Relaxed structures from a DFT study of the reaction SiH3CH3(g) → SiH3* + CH3* (dissociative adsorption) at two top atoms that surface each other across a trough (bare Si and bare Si) on otherwise H-covered Si(110)

They can include metastable forms and reference structures, such as a clean host or a free molecule. Learned potentials proposed many of the starting structures, and made any amorphous part.

A slab (CH28Si61), relaxed in r2SCAN+rVV10 with the first 24 atoms held:
90
Lattice="11.5311 0 0 0 10.8716 0 0 0 27.5" pbc="T T F"
H 0 0.499 6
H 3.844 0.499 6
H 7.687 0.499 6
H 1.922 3.578 6
H 5.766 3.578 6
H 9.609 3.578 6
H 0 5.934 6
H 3.844 5.934 6
H 7.687 5.934 6
H 1.922 9.014 6
H 5.766 9.014 6
H 9.609 9.014 6
Si 0 1.359 7.217
Si 3.844 1.359 7.217
Si 7.687 1.359 7.217
Si 1.922 2.718 7.217
Si 5.766 2.718 7.217
Si 9.609 2.718 7.217
Si 0 6.795 7.217
Si 3.844 6.795 7.217
Si 7.687 6.795 7.217
Si 1.922 8.154 7.217
Si 5.766 8.154 7.217
Si 9.609 8.154 7.217
Si 0.003 0 9.13
Si 1.924 4.079 9.129
Si 5.761 4.087 9.118
Si 9.612 4.077 9.131
Si 0.002 5.439 9.133
Si 3.84 5.443 9.135
Si 7.69 5.436 9.13
Si 1.92 9.509 9.134
Si 5.765 9.51 9.134
Si 9.612 9.514 9.129
Si 3.842 10.866 9.128
Si 7.687 10.867 9.126
Si 3.835 1.353 11.049
Si 7.691 1.359 11.043
Si 5.761 2.704 11.019
Si 9.618 2.71 11.047
Si 7.684 6.803 11.043
Si 9.609 8.155 11.047
Si 0.01 1.35 11.056
Si 1.922 2.724 11.051
Si 0.004 6.799 11.054
Si 3.84 6.786 11.066
Si 1.93 8.158 11.058
Si 5.755 8.156 11.056
Si 5.734 4.153 12.877
Si 7.669 10.848 12.946
Si 1.943 4.103 12.954
Si 9.614 4.083 12.954
Si 0.006 5.442 12.976
Si 7.701 5.446 12.964
Si 1.93 9.459 13.023
Si 5.758 9.474 13.009
Si 9.614 9.51 12.973
Si 0.018 10.845 12.968
Si 3.843 10.842 12.957
Si 3.824 5.522 13.051
Si 5.75 2.611 14.621
Si 3.789 1.366 14.871
Si 7.714 1.362 14.861
Si 11.527 1.35 14.868
Si 1.886 2.738 14.864
Si 9.623 2.722 14.868
Si 0.034 6.81 14.887
Si 7.673 6.822 14.869
Si 2.045 8.033 14.911
Si 5.669 8.055 14.892
Si 9.622 8.132 14.874
Si 3.872 6.55 15.172
H 5.754 3.839 15.818
H 3.91 0.546 16.115
H 7.613 0.515 16.086
H 11.529 0.504 16.101
H 1.869 3.577 16.098
H 9.605 3.571 16.1
H 7.726 5.912 16.059
H 11.502 5.908 16.081
H 1.962 8.955 16.092
H 5.76 8.97 16.079
H 9.608 9.016 16.082
Si 5.358 3.892 17.349
H 3.896 3.714 17.391
H 5.828 5.234 17.738
H 5.962 1.544 17.872
H 7.372 2.613 17.988
C 6.301 2.532 18.186
H 6.153 2.614 19.266

A slab (CH28Si61), relaxed in r2SCAN+rVV10 with the first 24 atoms held:
90
Lattice="11.5311 0 0 0 10.8716 0 0 0 27.5" pbc="T T F"
H 0 0.499 6
H 3.844 0.499 6
H 7.687 0.499 6
H 1.922 3.578 6
H 5.766 3.578 6
H 9.609 3.578 6
H 0 5.934 6
H 3.844 5.934 6
H 7.687 5.934 6
H 1.922 9.014 6
H 5.766 9.014 6
H 9.609 9.014 6
Si 0 1.359 7.217
Si 3.844 1.359 7.217
Si 7.687 1.359 7.217
Si 1.922 2.718 7.217
Si 5.766 2.718 7.217
Si 9.609 2.718 7.217
Si 0 6.795 7.217
Si 3.844 6.795 7.217
Si 7.687 6.795 7.217
Si 1.922 8.154 7.217
Si 5.766 8.154 7.217
Si 9.609 8.154 7.217
Si 0.003 0 9.131
Si 1.923 4.079 9.129
Si 5.762 4.086 9.124
Si 9.611 4.078 9.128
Si 0.001 5.437 9.131
Si 3.84 5.442 9.136
Si 7.689 5.436 9.13
Si 1.921 9.51 9.132
Si 5.765 9.51 9.133
Si 9.611 9.514 9.131
Si 3.843 10.867 9.124
Si 7.686 10.869 9.129
Si 3.835 1.36 11.038
Si 7.69 1.361 11.049
Si 5.761 2.71 11.036
Si 9.615 2.714 11.043
Si 7.684 6.8 11.044
Si 9.611 8.151 11.047
Si 0.007 1.356 11.054
Si 1.921 2.728 11.055
Si 0.005 6.794 11.052
Si 3.84 6.78 11.069
Si 1.929 8.152 11.051
Si 5.755 8.151 11.051
Si 9.617 4.087 12.948
Si 5.732 4.161 12.908
Si 3.838 10.833 12.925
Si 7.675 10.838 12.944
Si 1.949 4.104 12.964
Si 0.009 5.443 12.98
Si 7.702 5.449 12.971
Si 1.921 9.463 13.004
Si 5.756 9.473 12.998
Si 9.618 9.505 12.973
Si 0.016 10.852 12.964
Si 3.822 5.533 13.069
Si 5.755 2.575 14.623
Si 3.791 1.329 14.843
Si 7.729 1.347 14.859
Si 0.007 1.353 14.869
Si 1.909 2.728 14.871
Si 9.632 2.721 14.856
Si 0.033 6.819 14.886
Si 7.655 6.836 14.866
Si 2.035 8.059 14.898
Si 5.649 8.068 14.886
Si 9.615 8.132 14.879
Si 3.85 6.574 15.186
H 5.79 3.692 15.944
H 3.901 0.481 16.067
H 7.625 0.525 16.104
H 11.527 0.506 16.101
H 1.935 3.55 16.119
H 9.619 3.582 16.079
H 7.685 5.924 16.058
H 11.515 5.919 16.083
H 1.941 8.988 16.072
H 5.757 8.99 16.066
H 9.603 9.022 16.083
Si 5.661 3.466 17.501
H 5.107 2.107 17.668
H 4.686 4.519 17.847
H 8.019 2.866 17.896
H 7.789 4.621 17.982
C 7.348 3.657 18.232
H 7.259 3.588 19.32

A slab (CH28Si61), relaxed in r2SCAN+rVV10 with the first 24 atoms held:
90
Lattice="11.5311 0 0 0 10.8716 0 0 0 27.5" pbc="T T F"
H 0 0.499 6
H 3.844 0.499 6
H 7.687 0.499 6
H 1.922 3.578 6
H 5.766 3.578 6
H 9.609 3.578 6
H 0 5.934 6
H 3.844 5.934 6
H 7.687 5.934 6
H 1.922 9.014 6
H 5.766 9.014 6
H 9.609 9.014 6
Si 0 1.359 7.217
Si 3.844 1.359 7.217
Si 7.687 1.359 7.217
Si 1.922 2.718 7.217
Si 5.766 2.718 7.217
Si 9.609 2.718 7.217
Si 0 6.795 7.217
Si 3.844 6.795 7.217
Si 7.687 6.795 7.217
Si 1.922 8.154 7.217
Si 5.766 8.154 7.217
Si 9.609 8.154 7.217
Si 0 -0.001 9.13
Si 3.844 0 9.133
Si 7.687 0 9.133
Si 1.923 4.077 9.131
Si 5.766 4.079 9.123
Si 9.609 4.078 9.129
Si 0 5.434 9.129
Si 3.844 5.433 9.124
Si 7.687 5.436 9.13
Si 1.922 9.513 9.132
Si 5.765 9.513 9.134
Si 9.609 9.514 9.13
Si -0.001 1.359 11.048
Si 1.922 2.715 11.049
Si 5.766 2.719 11.04
Si 9.61 2.719 11.047
Si -0.001 6.793 11.048
Si 3.844 6.795 11.041
Si 7.688 6.797 11.049
Si 1.921 8.15 11.049
Si 9.61 8.153 11.047
Si 3.845 1.358 11.056
Si 7.688 1.362 11.052
Si 5.765 8.155 11.058
Si 7.694 0.007 12.976
Si 11.529 0.001 12.969
Si 1.919 4.073 12.969
Si 5.769 4.085 12.957
Si 9.61 4.075 12.968
Si 0 5.436 12.969
Si 3.841 5.427 12.96
Si 7.692 5.439 12.968
Si 1.918 9.509 12.969
Si 5.77 9.519 12.98
Si 9.61 9.51 12.968
Si 3.841 10.867 12.978
Si 5.762 2.683 14.813
Si 3.846 6.83 14.817
Si -0.001 1.367 14.88
Si 3.841 1.373 14.891
Si 7.689 1.38 14.894
Si 1.919 2.713 14.885
Si 9.614 2.717 14.885
Si 7.691 6.795 14.886
Si 11.528 6.798 14.883
Si 1.92 8.137 14.886
Si 5.77 8.137 14.892
Si 9.609 8.144 14.881
H 3.861 0.505 16.106
H 7.67 0.509 16.108
H 11.529 0.492 16.093
H 1.918 3.594 16.094
H 9.631 3.6 16.09
H 7.691 5.912 16.094
H 11.524 5.922 16.094
H 1.935 9.011 16.098
H 5.752 9.004 16.109
H 9.61 9.02 16.093
H 4.851 4.869 17.191
H 7.49 3.455 17.774
H 5.589 1.999 18.012
C 5.061 4.714 18.252
Si 6.207 3.261 18.5
H 5.505 5.631 18.645
H 4.111 4.551 18.763
H 6.517 3.089 19.944
